Relaxed structures from a DFT study of Ge in place of Zr at the 180° domain wall on (010) in polar orthorhombic (Pca21) ZrO2

They can include metastable forms and reference structures, such as a clean host or a free molecule. Learned potentials proposed many of the starting structures, and made any amorphous part.

The defect with the wall at one place (GeO176Zr87), relaxed in r2SCAN+rVV10:
264
Lattice="5.0826 5.2714 0 -5.0826 5.2714 0 0.0003 -0.0006 55.8337" pbc="T T T"
O -1.274 1.554 0.058
O -3.816 6.336 0.059
O 1.266 6.335 0.059
O -1.274 6.825 0.058
Zr 0.027 2.649 1.248
Zr -2.511 5.245 1.248
Zr 2.571 5.245 1.248
Zr 0.027 7.92 1.248
O 1.275 1.631 2.532
O -1.258 3.664 2.529
O -3.8 4.235 2.529
O 1.283 4.235 2.529
O -1.266 6.268 2.531
O 3.817 6.267 2.531
O 1.276 6.903 2.532
O -1.258 8.936 2.529
Zr -2.549 2.652 3.804
Zr 2.533 2.652 3.804
Zr -0.005 5.253 3.804
Zr -0.005 10.524 3.804
O -1.246 1.565 5
O -3.788 6.344 5.002
O 1.295 6.344 5.002
O -1.246 6.836 5.001
O 1.379 3.745 5.145
O -1.162 4.164 5.147
O 3.921 4.163 5.147
O 1.379 9.017 5.145
Zr 0.08 2.53 6.286
Zr -2.459 5.381 6.286
Zr 2.623 5.381 6.286
Zr 0.08 7.801 6.286
O 1.811 1.888 7.325
O -0.731 6.026 7.326
O 4.352 6.026 7.325
O 1.811 7.159 7.325
O -0.78 3.403 7.909
O -3.322 4.511 7.909
O 1.761 4.511 7.909
O -0.78 8.674 7.909
Zr -2.524 2.784 8.969
Zr 2.558 2.784 8.969
Zr 0.017 5.131 8.969
Zr 0.018 10.402 8.969
O -1.237 1.443 9.987
O -3.779 6.473 9.987
O 1.304 6.473 9.987
O -1.237 6.714 9.987
O 1.306 3.843 10.335
O -1.236 4.073 10.335
O 3.847 4.073 10.335
O 1.306 9.114 10.335
Zr 0.025 2.488 11.347
Zr -2.516 5.429 11.347
Zr 2.567 5.429 11.347
Zr 0.025 7.759 11.347
O 1.837 1.929 12.359
O -0.705 5.989 12.359
O 4.378 5.989 12.359
O 1.837 7.2 12.359
O -0.705 3.352 13.039
O -3.246 4.566 13.038
O 1.836 4.566 13.038
O -0.705 8.623 13.039
Zr -2.521 2.796 14.046
Zr 2.562 2.796 14.046
Zr 0.021 5.123 14.046
Zr 0.021 10.395 14.046
O -1.245 1.439 15.063
O -3.787 6.481 15.063
O 1.296 6.481 15.063
O -1.245 6.71 15.063
O 1.299 3.839 15.411
O -1.243 4.082 15.411
O 3.84 4.082 15.411
O 1.299 9.11 15.411
Zr 0.006 2.499 16.424
Zr -2.535 5.422 16.424
Zr 2.548 5.422 16.423
Zr 0.007 7.771 16.424
O 1.748 1.878 17.488
O -0.794 6.043 17.488
O 4.289 6.043 17.488
O 1.748 7.149 17.488
O -0.745 3.392 18.073
O -3.287 4.529 18.073
O 1.796 4.529 18.073
O -0.745 8.664 18.073
Zr -2.48 2.754 19.107
Zr 2.602 2.754 19.107
Zr 0.062 5.169 19.106
Zr 0.062 10.441 19.107
O -1.189 1.534 20.252
O -3.73 6.391 20.251
O 1.353 6.391 20.251
O -1.189 6.806 20.253
O 1.276 3.716 20.399
O -1.266 4.209 20.398
O 3.817 4.209 20.398
O 1.276 8.988 20.399
Zr -0.035 2.629 21.588
Zr -2.574 5.299 21.588
Zr 2.508 5.299 21.588
Zr -0.036 7.9 21.588
O 1.245 1.613 22.869
O -1.29 3.649 22.869
O -3.831 4.283 22.871
O 1.252 4.283 22.871
O -1.297 6.319 22.869
O 3.786 6.319 22.868
O 1.245 6.884 22.869
O -1.29 8.92 22.87
Zr -0.013 0.029 24.143
Zr 2.527 2.634 24.143
Zr -0.012 5.3 24.142
Zr 2.526 7.906 24.143
O 1.219 3.721 25.34
O -1.323 4.216 25.339
O 3.76 4.216 25.34
O 1.219 8.993 25.34
O -1.408 1.542 25.487
O -3.95 6.396 25.487
O 1.133 6.396 25.486
O -1.408 6.813 25.488
Zr -0.113 2.762 26.625
Zr -2.654 5.177 26.625
Zr 2.429 5.178 26.625
Zr -0.113 8.033 26.626
O -1.847 3.402 27.664
O 3.236 3.402 27.666
O 0.694 4.539 27.663
O 0.695 9.809 27.666
O 0.737 1.889 28.251
O -1.805 6.051 28.251
O 3.277 6.052 28.251
O 0.736 7.161 28.251
Zr -0.062 0.162 29.308
Zr -0.062 5.432 29.308
Zr -2.604 7.78 29.309
Zr 2.479 7.782 29.309
O 1.189 3.849 30.323
O -1.354 4.092 30.325
O 3.731 4.093 30.329
O 1.187 9.123 30.331
O -1.354 1.45 30.673
O -3.896 6.49 30.677
O 1.186 6.496 30.675
O -1.354 6.721 30.674
Zr -0.079 2.809 31.689
Zr -2.616 5.132 31.686
Zr 2.46 5.136 31.685
Zr -0.08 8.079 31.684
O -1.9 3.36 32.697
O 3.187 3.367 32.696
O 0.636 4.589 32.683
O 0.66 9.841 32.717
O 0.648 1.943 33.378
O -1.897 6.003 33.375
O 3.182 6.009 33.375
O 0.636 7.225 33.388
Zr -0.087 0.179 34.383
Zr -0.082 5.446 34.386
Zr -2.609 7.763 34.385
Zr 2.442 7.776 34.391
O 1.176 3.861 35.362
O -1.377 4.087 35.378
O 3.721 4.085 35.381
O 1.16 9.13 35.48
O -1.364 1.448 35.733
O -3.904 6.49 35.757
O 1.183 6.483 35.751
O -1.351 6.714 35.752
Zr -0.085 2.806 36.724
Zr 2.469 5.122 36.734
Zr -2.635 5.129 36.776
Zr -0.093 8.068 36.811
O 3.155 3.313 37.712
O -1.881 3.358 37.731
O 0.701 4.522 37.763
O 0.636 9.859 37.975
O 0.592 1.889 38.429
O 3.308 5.943 38.415
O -1.784 5.984 38.381
O 0.742 7.165 38.411
Ge -0.172 0.296 39.327
Zr -0.009 5.409 39.436
Zr -2.613 7.673 39.382
Zr 2.523 7.754 39.435
O 4.016 4.203 40.337
O -1.231 4.079 40.425
O 1.342 3.755 40.457
O -3.918 6.228 40.574
O 1.423 8.895 40.637
O -1.276 1.45 40.746
O 1.242 6.368 40.781
O -1.35 6.73 40.775
Zr 0.003 2.784 41.799
Zr -2.583 5.082 41.77
Zr 2.621 5.104 41.755
Zr 0.017 8.023 41.791
O -1.785 8.628 42.748
O -1.728 3.357 42.829
O -4.322 4.514 42.847
O 0.791 4.53 42.8
O 0.827 1.86 43.392
O 3.328 5.993 43.446
O -1.762 5.978 43.45
O 0.775 7.17 43.474
Zr 0.03 0.139 44.487
Zr 0.029 5.399 44.457
Zr -2.498 7.728 44.456
Zr 2.566 7.737 44.483
O 1.289 3.816 45.47
O -1.253 4.048 45.49
O 3.828 4.04 45.462
O 1.291 9.098 45.496
O -1.256 1.41 45.846
O -3.793 6.476 45.828
O 1.286 6.458 45.847
O -1.257 6.681 45.845
Zr 0.024 2.783 46.842
Zr -2.519 5.101 46.844
Zr 2.562 5.092 46.839
Zr 0.021 8.042 46.843
O -1.802 8.599 47.85
O -1.799 3.333 47.858
O 0.743 4.548 47.852
O -4.348 4.552 47.851
O 0.735 1.913 48.537
O -1.808 5.965 48.542
O 3.27 5.964 48.537
O 0.73 7.186 48.542
Zr 0.007 0.141 49.54
Zr 0.008 5.411 49.543
Zr -2.533 7.739 49.542
Zr 2.549 7.739 49.542
O 1.271 3.827 50.558
O -1.27 4.054 50.56
O 3.812 4.053 50.557
O 1.271 9.099 50.558
O -1.274 1.424 50.907
O -3.815 6.457 50.907
O 1.267 6.456 50.909
O -1.273 6.696 50.909
Zr 0.014 2.768 51.918
Zr -2.527 5.114 51.919
Zr 2.556 5.113 51.919
Zr 0.015 8.04 51.918
O -1.73 3.388 52.984
O -4.272 4.495 52.983
O 0.811 4.495 52.984
O -1.73 8.659 52.984
O 0.755 1.873 53.569
O -1.787 6.009 53.57
O 3.296 6.01 53.569
O 0.755 7.145 53.569
Zr -0.054 0.098 54.601
Zr -0.054 5.369 54.601
Zr -2.597 7.788 54.601
Zr 2.485 7.788 54.601
O 1.193 3.736 55.747
O -1.349 4.151 55.748
O 3.734 4.151 55.748
O 1.192 9.008 55.747

The defect with the wall at one place (GeO176Zr87), relaxed in r2SCAN+rVV10:
264
Lattice="5.0826 5.2714 0 -5.0826 5.2714 0 0.0003 -0.0006 55.8337" pbc="T T T"
O -1.313 1.557 0.08
O -3.854 6.335 0.078
O 1.228 6.335 0.078
O -1.313 6.829 0.08
Zr -0.001 2.642 1.27
Zr -2.546 5.246 1.269
Zr 2.537 5.246 1.269
Zr -0.001 7.914 1.27
O 1.257 1.623 2.549
O 1.257 6.894 2.548
O -1.28 3.659 2.551
O -3.821 4.224 2.55
O 1.261 4.224 2.55
O -1.285 6.26 2.55
O 3.797 6.26 2.551
O -1.28 8.931 2.551
Zr 2.521 2.637 3.824
Zr -0.024 5.241 3.823
Zr 2.521 7.908 3.824
Zr -0.024 10.513 3.824
O -1.254 1.548 5.021
O -3.795 6.326 5.02
O 1.287 6.326 5.019
O -1.255 6.82 5.021
O 1.372 3.728 5.169
O -1.17 4.145 5.167
O 3.913 4.146 5.167
O 1.372 9 5.169
Zr 0.078 2.508 6.306
Zr -2.465 5.364 6.306
Zr 2.618 5.364 6.306
Zr 0.078 7.779 6.306
O -0.729 6.001 7.344
O 4.352 6.003 7.346
O -3.272 7.139 7.346
O 1.811 7.139 7.344
O -0.771 3.38 7.932
O -3.312 4.489 7.932
O 1.77 4.49 7.932
O -0.772 8.652 7.932
Zr -2.514 2.759 8.99
Zr 2.569 2.761 8.99
Zr 0.027 5.109 8.989
Zr 0.027 10.379 8.989
O -1.222 1.418 10.011
O -3.766 6.448 10.009
O 1.319 6.449 10.005
O -1.224 6.691 10.004
O 1.319 3.82 10.355
O -1.221 4.045 10.356
O 3.862 4.051 10.358
O 1.32 9.09 10.354
Zr 0.045 2.462 11.365
Zr -2.495 5.405 11.366
Zr 2.581 5.409 11.367
Zr 0.044 7.732 11.37
O -0.671 5.951 12.364
O 4.388 5.971 12.398
O -3.221 7.174 12.376
O 1.865 7.181 12.378
O -0.671 3.316 13.069
O -3.217 4.532 13.056
O 1.862 4.538 13.056
O -0.683 8.598 13.059
Zr -2.477 2.764 14.072
Zr 2.574 2.778 14.066
Zr 0.046 5.094 14.067
Zr 0.051 10.361 14.064
O -1.212 6.68 15.043
O -3.757 6.456 15.061
O 1.341 6.454 15.059
O -1.196 1.41 15.16
O 1.315 3.827 15.434
O -1.219 4.057 15.431
O 3.868 4.05 15.439
O 1.328 9.093 15.415
Zr -2.505 5.418 16.415
Zr 0.049 7.735 16.405
Zr 0.057 2.471 16.493
Zr 2.598 5.411 16.456
O -0.737 6.018 17.443
O -3.19 7.227 17.392
O 1.847 7.183 17.41
O 4.412 5.951 17.655
O -0.778 3.374 18.093
O -3.343 4.598 18.096
O 1.748 4.558 18.062
O -0.626 8.649 18.113
Ge 0.136 10.242 19.008
Zr -2.561 2.786 19.115
Zr 2.576 2.868 19.063
Zr -0.03 5.131 19.118
O 1.028 1.066 20.018
O 1.192 6.462 20.104
O -1.381 6.784 20.137
O -1.462 1.644 20.317
O 3.879 4.31 20.257
O 1.236 9.091 20.425
O 1.311 3.811 20.456
O -1.281 4.172 20.463
Zr -2.659 5.436 21.436
Zr -0.056 2.517 21.471
Zr 2.543 5.459 21.45
Zr -0.043 7.757 21.479
O 1.746 1.914 22.428
O -0.83 6.011 22.48
O 4.282 6.026 22.528
O 1.688 7.184 22.508
O -3.368 4.548 23.127
O 1.722 4.563 23.132
O -0.867 8.68 23.074
O -0.816 3.37 23.155
Zr 2.457 2.813 24.137
Zr -0.07 5.141 24.138
Zr -2.607 2.804 24.164
Zr -0.071 10.402 24.169
O -3.87 6.501 25.143
O -1.332 1.442 25.177
O 1.211 6.494 25.17
O -1.33 6.724 25.151
O 1.215 3.86 25.525
O -1.328 4.082 25.527
O 3.751 4.065 25.51
O 1.214 9.131 25.527
Zr -0.063 2.498 26.525
Zr -2.604 5.448 26.52
Zr 2.476 5.44 26.525
Zr -0.066 7.758 26.523
O 1.759 1.941 27.531
O -0.786 5.993 27.533
O 4.305 5.989 27.532
O 1.756 7.207 27.539
O -0.774 3.355 28.223
O -3.313 4.577 28.218
O 1.765 4.575 28.223
O -0.778 8.628 28.218
Zr -2.593 2.802 29.223
Zr 2.49 2.802 29.224
Zr -0.052 5.13 29.225
Zr -0.05 10.4 29.221
O -1.315 1.443 30.239
O -3.855 6.488 30.238
O 1.227 6.487 30.242
O -1.314 6.715 30.239
O 1.23 3.845 30.59
O -1.311 4.086 30.59
O 3.771 4.084 30.588
O 1.23 9.116 30.588
Zr -0.059 2.501 31.599
Zr -2.6 5.428 31.6
Zr 2.483 5.427 31.6
Zr -0.058 7.773 31.6
O 1.685 1.881 32.665
O -0.857 6.047 32.666
O 4.227 6.047 32.665
O 1.685 7.153 32.666
O -0.8 3.396 33.25
O -3.342 4.531 33.25
O -0.801 8.668 33.25
O 1.741 4.531 33.251
Zr -2.53 2.753 34.283
Zr 2.552 2.753 34.283
Zr 0.01 5.172 34.283
Zr 0.01 10.443 34.283
O -1.238 1.534 35.429
O -3.779 6.39 35.429
O 1.304 6.39 35.43
O -1.238 6.805 35.429
O 1.229 3.716 35.573
O -1.312 4.207 35.574
O 3.77 4.206 35.574
O 1.229 8.988 35.573
Zr -0.073 2.622 36.764
Zr -2.616 5.298 36.764
Zr 2.466 5.297 36.764
Zr -0.073 7.894 36.764
O 1.212 1.608 38.045
O -1.322 3.64 38.047
O -3.863 4.276 38.046
O 1.219 4.276 38.046
O -1.329 6.308 38.044
O 3.754 6.308 38.044
O 1.212 6.879 38.045
O -1.322 8.912 38.047
Zr 2.503 2.62 39.319
Zr -0.04 5.292 39.32
Zr 5.042 5.292 39.32
Zr 2.503 7.892 39.319
O 1.201 3.709 40.516
O -1.34 4.2 40.517
O 3.743 4.2 40.517
O 1.201 8.98 40.516
O -1.424 1.528 40.661
O -3.965 6.381 40.662
O 1.118 6.381 40.662
O -1.424 6.799 40.661
Zr -0.125 2.744 41.802
Zr -2.667 5.163 41.802
Zr 2.415 5.163 41.802
Zr -0.125 8.015 41.802
O -1.855 3.386 42.84
O 3.228 3.386 42.84
O 0.687 4.519 42.841
O 0.687 9.79 42.841
O 0.736 1.87 43.425
O -1.805 6.034 43.424
O 3.278 6.034 43.424
O 0.736 7.142 43.425
Zr -0.061 0.142 44.485
Zr -0.061 5.414 44.485
Zr -2.602 7.761 44.484
Zr 2.481 7.761 44.484
O 1.194 3.83 45.503
O -1.347 4.072 45.503
O 3.736 4.072 45.503
O 1.194 9.102 45.502
O -1.348 1.431 45.85
O -3.89 6.471 45.85
O 1.193 6.471 45.85
O -1.348 6.702 45.85
Zr -0.067 2.785 46.862
Zr -2.609 5.116 46.862
Zr 2.474 5.115 46.862
Zr -0.067 8.057 46.863
O -1.879 3.344 47.874
O 3.204 3.344 47.874
O 0.663 4.556 47.874
O 0.663 9.827 47.874
O 0.664 1.922 48.554
O -1.877 5.978 48.554
O 3.205 5.978 48.554
O 0.664 7.193 48.554
Zr -0.061 0.15 49.561
Zr -0.061 5.421 49.561
Zr -2.602 7.749 49.561
Zr 2.48 7.749 49.561
O 1.205 3.835 50.578
O -1.336 4.063 50.578
O 3.747 4.063 50.578
O 1.205 9.106 50.578
O -1.338 1.435 50.926
O -3.88 6.463 50.926
O 1.203 6.463 50.925
O -1.339 6.706 50.926
Zr -0.046 2.774 51.939
Zr -2.587 5.123 51.938
Zr 2.495 5.123 51.938
Zr -0.046 8.045 51.939
O -1.786 3.396 53.003
O -4.327 4.501 53.003
O 0.755 4.5 53.003
O -1.786 8.667 53.003
O 0.707 1.88 53.588
O -1.834 6.015 53.588
O 3.249 6.015 53.588
O 0.707 7.152 53.588
Zr -0.1 5.374 54.621
Zr 4.982 5.374 54.621
Zr -2.64 7.79 54.622
Zr 2.443 7.79 54.622
O 1.151 3.738 55.767
O -1.391 4.153 55.765
O 3.692 4.153 55.766
O 1.151 9.009 55.767

The defect with the wall at one place (GeO176Zr87), relaxed in r2SCAN+rVV10:
264
Lattice="5.0826 5.2714 0 -5.0826 5.2714 0 0.0003 -0.0006 55.8337" pbc="T T T"
O -1.289 1.575 0.065
O -3.829 6.354 0.06
O 1.254 6.354 0.06
O -1.289 6.846 0.065
Zr 0.022 2.657 1.258
Zr -2.529 5.259 1.257
Zr 2.554 5.259 1.257
Zr 0.022 7.929 1.258
O 1.278 1.632 2.53
O -1.268 3.666 2.533
O -3.808 4.234 2.534
O 1.275 4.234 2.534
O -1.265 6.268 2.535
O 3.818 6.268 2.535
O 1.278 6.904 2.53
O -1.268 8.938 2.533
Zr -2.547 2.642 3.813
Zr 2.536 2.642 3.813
Zr -0.015 5.242 3.812
Zr -0.015 10.513 3.812
O -1.246 1.546 5.006
O -3.786 6.326 5.001
O 1.297 6.326 5.001
O -1.246 6.817 5.007
O -1.168 4.143 5.148
O 3.915 4.143 5.148
O 1.375 3.728 5.153
O 1.375 8.999 5.153
Zr 0.083 2.505 6.294
Zr -2.463 5.36 6.293
Zr 2.62 5.36 6.293
Zr 0.083 7.776 6.294
O -0.726 5.994 7.326
O 4.357 5.994 7.326
O -3.268 7.133 7.328
O 1.815 7.133 7.328
O -0.777 3.372 7.915
O -3.318 4.482 7.915
O 1.765 4.482 7.915
O -0.777 8.644 7.915
Zr -2.521 2.753 8.978
Zr 2.561 2.753 8.978
Zr 0.019 5.099 8.976
Zr 0.019 10.37 8.976
O -1.232 1.407 9.989
O -3.773 6.441 9.988
O 1.31 6.441 9.988
O -1.232 6.679 9.988
O 1.307 3.812 10.34
O -1.233 4.036 10.34
O 3.849 4.036 10.34
O 1.307 9.084 10.34
Zr 0.032 2.449 11.352
Zr -2.51 5.395 11.354
Zr 2.572 5.395 11.354
Zr 0.032 7.72 11.352
O -0.684 5.942 12.353
O 4.398 5.942 12.354
O -3.227 7.17 12.354
O 1.856 7.17 12.354
O -0.692 3.307 13.048
O -3.232 4.531 13.049
O 1.85 4.531 13.048
O -0.692 8.578 13.048
Zr -2.519 2.759 14.055
Zr 2.564 2.759 14.055
Zr 0.021 5.076 14.054
Zr 0.021 10.347 14.053
O -1.24 1.381 15.047
O -3.782 6.451 15.046
O 1.301 6.451 15.046
O -1.241 6.652 15.046
O 1.3 3.815 15.423
O -1.241 4.015 15.424
O 3.842 4.016 15.424
O 1.3 9.086 15.424
Zr 0.022 2.436 16.417
Zr -2.52 5.39 16.419
Zr 2.562 5.391 16.418
Zr 0.021 7.708 16.417
O -0.69 5.934 17.419
O 4.39 5.936 17.423
O -3.233 7.161 17.42
O 1.849 7.161 17.422
O -0.689 3.297 18.117
O -3.227 4.525 18.117
O 1.854 4.525 18.115
O -0.688 8.567 18.117
Zr -2.512 2.746 19.12
Zr 2.568 2.746 19.12
Zr 0.026 5.069 19.117
Zr 0.025 10.342 19.12
O -1.236 1.385 20.137
O -3.782 6.431 20.123
O 1.305 6.431 20.128
O -1.239 6.648 20.125
O 1.301 3.79 20.475
O -1.235 4.022 20.489
O 3.845 4.025 20.485
O 1.304 9.059 20.481
Zr 0.017 2.452 21.501
Zr -2.53 5.37 21.489
Zr 2.55 5.372 21.492
Zr 0.02 7.707 21.493
O -0.782 5.966 22.543
O -3.309 7.092 22.529
O 4.291 5.986 22.564
O 1.765 7.09 22.567
O -3.271 4.442 23.143
O 1.795 4.458 23.124
O -0.722 8.579 23.138
O -0.721 3.295 23.18
Zr 0.093 10.382 24.143
Zr -2.474 2.703 24.214
Zr 2.598 2.711 24.175
Zr 0.081 5.134 24.177
O -3.724 6.354 25.206
O 1.351 6.357 25.299
O -1.208 6.77 25.343
O 3.836 4.194 25.398
O -1.236 1.502 25.464
O 1.309 3.712 25.484
O -1.252 4.203 25.454
O 1.321 8.976 25.558
Zr -0.04 2.666 26.667
Zr 2.562 5.247 26.673
Zr -2.617 5.3 26.66
Zr -0.045 7.854 26.659
O 1.407 1.654 27.689
O -1.473 8.834 27.739
O -1.427 3.605 27.886
O 1.169 4.262 27.928
O -1.228 6.28 27.933
O 1.359 6.874 27.885
O -4.032 4.344 28.067
O 3.942 6.209 28.143
Zr -2.578 7.858 29.118
Zr 0.003 5.291 29.206
Ge 5.072 5.261 29.189
Zr 2.55 7.845 29.281
O 3.961 4.28 30.237
O -4.028 6.261 30.252
O 1.337 3.677 30.43
O -1.255 4.221 30.397
O 1.124 6.356 30.521
O -1.475 6.839 30.565
O 1.39 8.886 30.553
O -1.476 1.599 30.746
Zr -2.662 5.195 31.648
Zr -0.099 2.83 31.7
Zr 2.53 5.199 31.653
Zr -0.074 8.015 31.671
O 3.302 3.471 32.659
O -4.368 4.576 32.705
O 0.778 4.585 32.71
O -1.757 3.514 32.781
O 0.849 1.877 33.202
O -1.731 6.113 33.256
O 3.311 6.086 33.33
O 0.797 7.203 33.297
Zr -0.02 5.457 34.336
Zr -2.541 7.81 34.322
Zr -0.021 0.187 34.351
Zr 2.528 7.81 34.368
O 1.237 3.868 35.349
O -1.301 4.133 35.389
O 3.778 4.114 35.35
O 1.235 9.152 35.367
O -1.299 1.48 35.729
O -3.841 6.531 35.679
O 1.232 6.517 35.716
O -1.309 6.758 35.7
Zr -0.023 2.844 36.727
Zr -2.575 5.17 36.726
Zr 2.514 5.157 36.721
Zr -0.03 8.102 36.725
O -1.852 3.39 37.734
O 3.23 3.383 37.723
O -4.399 4.616 37.72
O 0.697 4.611 37.728
O 0.703 1.967 38.413
O -1.839 6.024 38.416
O 3.234 6.019 38.419
O 0.694 7.246 38.422
Zr -0.02 0.201 39.425
Zr -0.017 5.472 39.427
Zr -2.558 7.789 39.425
Zr 2.524 7.789 39.424
O 1.243 3.893 40.415
O -1.297 4.094 40.418
O 3.785 4.092 40.415
O 1.243 9.166 40.413
O -1.297 1.455 40.794
O -3.838 6.531 40.793
O 1.244 6.53 40.797
O -1.298 6.727 40.795
Zr -0.02 2.834 41.788
Zr -2.562 5.148 41.786
Zr 2.521 5.147 41.786
Zr -0.019 8.106 41.787
O -1.859 3.37 42.783
O 3.224 3.37 42.783
O -4.399 4.608 42.783
O 0.685 4.607 42.784
O 0.684 1.97 43.49
O -1.857 6.005 43.491
O 3.226 6.005 43.49
O 0.683 7.242 43.491
Zr -0.02 0.194 44.49
Zr -0.02 5.465 44.49
Zr -2.561 7.779 44.489
Zr 2.522 7.779 44.489
O 1.243 3.886 45.479
O -1.298 4.082 45.479
O 3.785 4.082 45.479
O 1.243 9.158 45.479
O -1.297 1.447 45.859
O -3.838 6.521 45.859
O 1.244 6.521 45.859
O -1.298 6.718 45.86
Zr -2.56 5.14 46.85
Zr 2.522 5.14 46.85
Zr -0.018 2.825 46.851
Zr -0.018 8.096 46.852
O -1.849 3.368 47.854
O 3.234 3.368 47.854
O -4.389 4.594 47.854
O 0.694 4.594 47.854
O 0.687 1.958 48.55
O -1.853 6.001 48.55
O 3.229 6.001 48.55
O 0.687 7.23 48.55
Zr -0.028 0.18 49.552
Zr -0.028 5.452 49.552
Zr -2.568 7.776 49.551
Zr 2.514 7.775 49.551
O 1.237 3.865 50.562
O -1.304 4.087 50.561
O 3.779 4.088 50.561
O 1.237 9.136 50.562
O -1.304 1.459 50.914
O -3.845 6.493 50.913
O 1.238 6.493 50.913
O -1.304 6.73 50.914
Zr -0.015 2.801 51.928
Zr -2.557 5.147 51.925
Zr 2.526 5.147 51.925
Zr -0.014 8.072 51.928
O -1.761 3.418 52.986
O -4.301 4.528 52.986
O 0.781 4.528 52.986
O -1.761 8.689 52.986
O 0.732 1.905 53.575
O -1.808 6.039 53.573
O 3.274 6.039 53.573
O 0.731 7.177 53.575
Zr -0.078 0.124 54.609
Zr -0.078 5.395 54.609
Zr -2.614 7.812 54.61
Zr 2.469 7.812 54.61
O -1.37 4.173 55.748
O 3.712 4.173 55.748
O 1.172 3.756 55.753
O 1.172 9.028 55.753
